Relaxed crystal structures

Sb2Te3 (R-3m), no spin, relaxed in r2SCAN+D4:
{"group": "R-3m", "cell": {"a": 4.287, "c": 31.198}, "sites": [["Sb", "6c", 0, 0, 0.3968], ["Te", "6c", 0, 0, 0.2156], ["Te", "3a", 0, 0, 0]]}

YSb3Te6 (P21/m), relaxed in r2SCAN+D4:
{"group": "P2_1/m", "cell": {"a": 12.947, "b": 4.236, "c": 12.954, "beta": 108.9}, "sites": [["Y", "2e", 0.1914, 0.25, 0.0401], ["Sb", "2e", 0.3425, 0.25, 0.4459], ["Sb", "2e", 0.6042, 0.25, 0.1438], ["Sb", "2e", 0.9575, 0.25, 0.6981], ["Te", "2e", 0.1252, 0.25, 0.4711], ["Te", "2e", 0.2363, 0.25, 0.8018], ["Te", "2e", 0.575, 0.25, 0.394], ["Te", "2e", 0.612, 0.25, 0.9255], ["Te", "2e", 0.7647, 0.25, 0.7596], ["Te", "2e", 0.971, 0.25, 0.1049]]}

YSb3Te6 (R3m), relaxed in r2SCAN+D4:
{"group": "R3m", "cell": {"a": 4.309, "c": 62.29}, "sites": [["Y", "3a", 0, 0, 0.6981], ["Sb", "3a", 0, 0, 0.1983], ["Sb", "3a", 0, 0, 0.2997], ["Sb", "3a", 0, 0, 0.8016], ["Te", "3a", 0, 0, -0.0002], ["Te", "3a", 0, 0, 0.5006], ["Te", "3a", 0, 0, 0.1082], ["Te", "3a", 0, 0, 0.6067], ["Te", "3a", 0, 0, 0.3911], ["Te", "3a", 0, 0, 0.8923]]}

YSb3Te6 (R3m), relaxed in optB86b-vdW:
{"group": "R3m", "cell": {"a": 4.312, "c": 61.148}, "sites": [["Y", "3a", 0, 0, 0.6987], ["Sb", "3a", 0, 0, 0.1993], ["Sb", "3a", 0, 0, 0.299], ["Sb", "3a", 0, 0, 0.8011], ["Te", "3a", 0, 0, 0.0003], ["Te", "3a", 0, 0, 0.5011], ["Te", "3a", 0, 0, 0.1068], ["Te", "3a", 0, 0, 0.6051], ["Te", "3a", 0, 0, 0.3926], ["Te", "3a", 0, 0, 0.8944]]}
